Relaxed surfaces of La2C (Fd-3m)

Miller indices refer to the conventional cell with roughly a = 10.9 Å. A slab's termination, or an adsorbate's site, needn't be the most stable one. Unless it was free, the lattice is the bulk crystal's, which may come from another functional.

A (111) slab with La2 beyond the crystal's formula (7 C and 16 La atoms, net moment 7.1 μB), relaxed in r2SCAN:
23
Lattice="7.7604 0 0 -3.8802 6.7207 0 0 0 25.0275" pbc="T T F"
La -0.173 2.14 7.932
La 4.054 2.14 7.932
La 1.94 5.801 7.932
La -1.94 5.601 7.957
C 3.898 0.01 9.293
C 7.742 0.01 9.293
C 5.82 3.339 9.293
La 5.82 1.12 10.825
La 1.94 0.952 10.864
La -0.146 4.565 10.864
La 4.026 4.565 10.864
C -1.94 5.601 12.514
La 1.94 3.36 14.203
La -1.94 3.529 14.164
La -3.735 6.637 14.164
La -0.146 6.637 14.164
C 1.94 1.141 15.734
C 0.018 4.47 15.734
C 3.862 4.47 15.734
La 0.173 2.34 17.095
La 3.707 2.34 17.095
La 1.94 5.4 17.095
La -1.94 5.601 17.071

A (111) slab with La8 beyond the crystal's formula (12 C and 32 La atoms, net moment 13.7 μB), relaxed in r2SCAN:
44
Lattice="7.7604 0 0 0 13.4414 0 0 0 25.0275" pbc="T T F"
La 3.836 2.162 7.945
La 0.378 2.383 7.936
La 2.007 5.654 7.92
La 5.921 5.831 7.908
La 4.112 8.903 7.897
La 2.239 12.525 7.902
La 7.632 8.92 7.963
La 5.76 12.231 7.965
C 2.042 3.456 9.312
C 0.047 6.777 9.288
C 3.957 6.76 9.263
C 5.835 10.06 9.343
C 3.955 13.439 9.357
La 2.056 1.196 10.767
La 5.852 7.854 10.822
La 5.753 0.927 10.942
La 0.192 4.593 10.86
La 3.823 4.601 10.867
La 1.987 7.695 10.851
La 3.964 11.249 10.892
La 7.524 11.27 10.907
C 1.972 5.623 12.487
C 5.789 12.299 12.541
La 2.008 3.553 14.086
La 0.237 6.652 14.121
La 3.796 6.673 14.136
La 1.908 10.068 14.205
La 5.773 10.227 14.177
La 3.937 13.321 14.16
La 7.569 13.329 14.168
La 5.705 3.284 14.261
C 5.719 1.025 15.715
C 3.806 4.483 15.671
C 1.926 7.862 15.684
C 7.713 11.145 15.74
C 3.803 11.162 15.765
La 7.382 2.097 17.091
La 3.925 2.318 17.082
La 5.522 5.397 17.125
La 2.001 5.691 17.063
La 0.129 9.002 17.065
La 3.648 9.019 17.13
La 1.84 12.091 17.119
La 5.753 12.267 17.107

A (111) slab with La6 beyond the crystal's formula (5 C and 16 La atoms, net moment 8.8 μB), relaxed in r2SCAN:
21
Lattice="7.7604 0 0 -3.8802 6.7207 0 0 0 25.0275" pbc="T T F"
La -0.072 1.875 7.833
La 3.821 1.879 7.837
La -2.005 5.593 7.988
La 1.86 5.618 7.965
C 3.783 6.642 9.278
C -0.059 6.663 9.307
La 5.745 1.101 10.731
La 1.852 1.071 10.861
La -0.19 4.679 10.945
La 3.926 4.706 10.986
C -1.994 5.694 12.514
La 3.662 0.073 14.042
La -2.017 3.625 14.082
La 0.087 0.052 14.167
La 1.994 3.416 14.297
C 2.057 1.165 15.749
C 3.96 4.503 15.72
La -1.901 5.654 17.04
La 3.905 2.318 17.063
La 0.352 2.12 17.195
La 2.283 5.471 17.19

A (111) slab with La2 beyond the crystal's formula (14 C and 30 La atoms, net moment 13.1 μB), relaxed in r2SCAN:
44
Lattice="7.7604 0 0 0 13.4414 0 0 0 25.0275" pbc="T T F"
La 3.587 2.094 7.897
La 5.884 5.806 7.854
La 3.985 8.966 7.933
La 0.048 2.101 7.955
La 1.852 5.53 7.973
La 5.577 12.263 8.032
La 1.797 12.478 8
C 3.937 6.797 9.119
C 1.894 3.314 9.272
C 3.7 13.433 9.341
C 7.59 13.377 9.271
C 7.682 6.369 9.382
C 5.392 10.18 9.457
La 5.997 7.948 10.605
La 1.814 1.134 10.83
La 3.763 4.529 10.814
La 1.958 7.581 10.848
La 5.655 0.944 10.91
La 7.408 11.274 10.899
La 0.158 4.46 10.977
La 3.787 11.322 11.067
C 2.052 5.627 12.474
C 5.709 12.295 12.553
La 3.973 6.6 13.96
La 7.602 0.021 14.051
La 2.105 3.536 14.118
La 0.352 6.648 14.129
La 5.947 3.346 14.198
La 5.803 10.341 14.18
La 3.998 13.393 14.214
La 1.763 9.974 14.422
C 2.368 7.741 15.57
C 0.079 11.553 15.646
C 4.06 4.489 15.686
C 5.867 1.166 15.756
C 0.171 4.545 15.756
C 3.824 11.124 15.909
La 5.963 5.443 17.028
La 2.183 5.658 16.996
La 4.174 2.386 17.131
La 7.712 2.38 17.073
La 3.775 8.956 17.095
La 5.908 12.392 17.055
La 1.877 12.116 17.173

A (111) slab with La2 beyond the crystal's formula (16 C and 34 La atoms, net moment 13.8 μB), relaxed in r2SCAN:
50
Lattice="7.7604 0 0 0 13.4414 0 0 0 31.5978" pbc="T T F"
La 4.677 7.887 8.054
C 5.576 7.849 9.968
La 7.546 8.855 11.052
La 1.959 12.566 11.147
La 0.2 2.148 11.175
La 3.686 2.144 11.161
La 1.966 5.643 11.244
La 5.72 5.72 11.212
La 5.815 12.292 11.185
La 3.882 8.953 11.433
C 0 -0.001 12.499
C 1.959 3.364 12.54
C 7.737 6.755 12.543
C 3.912 13.43 12.504
C 5.871 10.108 12.59
C 3.85 6.671 12.713
La 1.942 1.124 14.045
La 5.846 0.97 14.11
La 5.843 7.834 14.095
La 7.659 11.324 14.121
La 0.153 4.543 14.16
La 3.696 4.508 14.219
La 1.894 7.627 14.245
La 4.053 11.337 14.18
C 1.911 5.58 15.828
C 5.849 12.342 15.769
La 3.707 6.585 17.417
La 5.866 10.295 17.353
La 4.064 13.414 17.379
La 7.607 13.378 17.438
La 1.915 3.511 17.488
La 0.101 6.598 17.476
La 1.917 10.088 17.503
La 5.819 3.356 17.553
C 3.91 11.251 18.885
C 1.889 7.814 19.008
C 5.801 1.116 19.058
C 0 4.481 19.099
C 3.849 4.491 19.094
C 0.023 11.167 19.055
La 3.879 8.969 20.164
La 4.074 2.336 20.437
La 7.561 2.333 20.423
La 1.946 5.63 20.413
La 2.04 12.202 20.386
La 5.794 12.279 20.354
La 5.802 5.356 20.45
La 0.214 9.067 20.546
C 2.184 10.073 21.63
La 3.084 10.035 23.544

A (111) slab (16 C and 32 La atoms, net moment 14.2 μB), relaxed in r2SCAN:
48
Lattice="7.7604 0 0 0 13.4414 0 0 0 28.3127" pbc="T T F"
C 1.94 1.134 8.654
La 1.94 12.432 9.418
La 0.104 2.187 9.462
La 3.776 2.187 9.462
La 1.94 5.613 9.584
La 5.82 5.833 9.571
La 4.053 8.845 9.563
La 7.588 8.845 9.563
La 5.82 12.298 9.578
C 0.022 6.702 10.899
C 3.858 6.702 10.899
C 5.82 10.102 10.885
C 1.94 3.476 10.964
C 3.98 13.378 10.951
C 7.66 13.378 10.951
La 1.94 1.098 12.235
La 5.82 7.866 12.438
La 1.94 7.692 12.534
La 4.046 11.257 12.547
La 7.594 11.257 12.547
La 5.82 0.916 12.56
La 0.14 4.594 12.552
La 3.74 4.594 12.552
C 1.94 5.581 14.143
C 5.82 12.341 14.17
La 1.94 3.564 15.753
La 0.166 6.665 15.766
La 3.714 6.665 15.766
La 5.82 10.23 15.778
La 4.02 13.328 15.76
La 7.62 13.328 15.76
La 1.94 10.056 15.874
La 5.82 3.383 16.078
C 5.82 1.005 17.349
C 0.1 4.544 17.362
C 3.78 4.544 17.362
C 1.94 7.82 17.427
C 3.903 11.22 17.414
C 7.738 11.22 17.414
La 1.94 5.623 18.735
La 0.173 9.076 18.75
La 3.708 9.076 18.75
La 1.94 12.088 18.742
La 5.82 12.309 18.729
La 3.984 2.294 18.85
La 7.656 2.294 18.85
La 5.82 5.49 18.895
C 5.82 3.346 19.659
